Relaxed surfaces of KN30W19 (Amm2)

Miller indices refer to the conventional cell with roughly a = 26.9 Å, b = 8.7 Å, c = 5.0 Å. A slab's termination, or an adsorbate's site, needn't be the most stable one. Unless it was free, the lattice is the bulk crystal's, which may come from another functional.

A (100) slab (2 K, 60 N and 38 W atoms), relaxed in r2SCAN with the first 74 atoms held:
100
Lattice="5.0492 0 0 -0.0262 8.7606 0 0 0 42.1994" pbc="T T F"
N 4.23 1.414 12.347
N 1.693 5.794 12.347
N 1.685 0.002 12.444
N 1.672 2.92 12.444
N 4.196 4.382 12.444
N 4.183 7.3 12.444
W 2.533 4.343 13.551
W -0.004 8.723 13.551
N 3.444 0.008 14.863
N 0.792 1.397 14.863
N 3.326 2.975 14.856
N 0.906 4.388 14.863
N 3.303 5.777 14.863
N 0.788 7.355 14.856
W 1.737 0.003 16.11
W 4.177 1.505 16.119
W 1.645 2.875 16.11
W 4.248 4.383 16.11
W 1.639 5.886 16.119
W 4.157 7.255 16.11
N 0.809 1.407 17.376
N 3.326 2.975 17.372
N 0.888 4.379 17.376
N 3.32 5.788 17.376
N 0.788 7.355 17.372
N 3.4 8.759 17.376
W 2.512 4.379 18.593
W -0.025 8.759 18.593
N 4.237 1.402 19.839
N 1.708 2.974 19.839
N 4.132 4.378 19.839
N 1.699 5.782 19.839
N 4.219 7.354 19.839
N 1.594 8.758 19.839
W 0.864 1.502 21.1
W 3.385 2.873 21.1
W 0.779 4.378 21.1
W 3.375 5.882 21.1
W 0.847 7.253 21.1
W 3.291 8.758 21.1
N 4.237 1.402 22.361
N 1.708 2.974 22.361
N 4.132 4.378 22.361
N 1.699 5.782 22.361
N 4.219 7.354 22.361
N 1.594 8.758 22.361
W 2.512 4.379 23.606
W -0.025 8.759 23.606
N 0.809 1.407 24.823
N 3.326 2.975 24.827
N 0.888 4.379 24.823
N 3.32 5.788 24.823
N 0.788 7.355 24.827
N 3.4 8.759 24.823
W 1.737 0.003 26.089
W 4.177 1.505 26.08
W 1.645 2.875 26.089
W 4.248 4.383 26.089
W 1.639 5.886 26.08
W 4.157 7.255 26.089
N 3.444 0.008 27.336
N 0.792 1.397 27.336
N 3.326 2.975 27.343
N 0.906 4.388 27.336
N 3.303 5.777 27.336
N 0.788 7.355 27.343
W 2.533 4.343 28.648
W -0.004 8.723 28.648
N 1.685 0.002 29.756
N 1.672 2.92 29.756
N 4.196 4.382 29.756
N 4.183 7.3 29.756
N 4.23 1.414 29.852
N 1.693 5.794 29.852
K 1.842 5.829 8.041
N 0.003 5.834 9.876
N 4.987 2.842 9.995
N 2.508 1.419 10.062
N 2.505 4.394 10.109
N 2.537 7.299 10.057
N -0.001 8.759 10.184
W 3.418 0.032 10.963
W 3.288 3.054 11.058
W 0.893 1.663 11.172
W 0.638 4.394 11.206
W 3.526 5.956 11.212
W 0.888 7.143 11.26
W 3.426 2.763 30.94
W 3.176 0.014 30.993
W 1.014 1.575 30.988
W 3.405 6.043 31.027
W 0.75 7.434 31.141
W 0.881 4.413 31.236
N 2.537 4.379 32.015
N 5.043 0.013 32.09
N 0.026 2.919 32.143
N 5.02 5.8 32.137
N 2.449 7.222 32.204
N 2.541 1.453 32.324
K 4.38 1.448 34.158

A (100) slab (1 K, 30 N and 19 W atoms), relaxed in r2SCAN with the first 33 atoms held:
50
Lattice="5.0492 0 0 -2.5115 4.3803 0 0 0 39.9654" pbc="T T F"
N 0.814 1.405 12.622
N 3.329 2.984 12.629
N 0.932 4.372 12.629
W 4.183 1.506 13.876
W 1.666 2.875 13.885
W -0.775 4.378 13.876
N 3.426 0.002 15.142
N 0.814 1.406 15.138
N -1.703 2.973 15.142
W 0.001 0.001 16.359
N 1.62 0.002 17.605
N -0.804 1.407 17.605
N 1.726 2.979 17.605
W 3.317 0.002 18.866
W 0.873 1.507 18.866
W -1.648 2.879 18.866
N 1.62 0.002 20.127
N -0.804 1.407 20.127
N 1.726 2.979 20.127
W 0.001 0.001 21.372
N 3.426 0.002 22.589
N 0.814 1.406 22.593
N -1.703 2.973 22.589
W 1.666 2.875 23.846
W 4.183 1.506 23.855
W -0.775 4.378 23.855
N 0.814 1.405 25.109
N 3.329 2.984 25.102
N 0.932 4.372 25.102
W 0.022 0.038 26.414
N 4.21 1.461 27.522
N -0.827 4.378 27.522
N 1.719 2.967 27.618
N 2.498 1.451 7.823
N 0.016 2.889 7.823
N 2.501 4.317 7.89
W 0.743 1.282 8.797
W 3.378 2.697 8.952
W 0.66 4.272 8.952
N 1.728 2.982 10.128
N 4.187 1.421 10.191
N -0.85 4.34 10.191
W 0.03 0.051 11.349
W 3.205 0.006 28.752
W -1.589 2.784 28.752
W 0.84 1.451 28.861
N 0.016 0.027 29.775
N 2.559 1.503 29.997
N 0.031 2.968 29.997
K 1.832 3.162 31.874
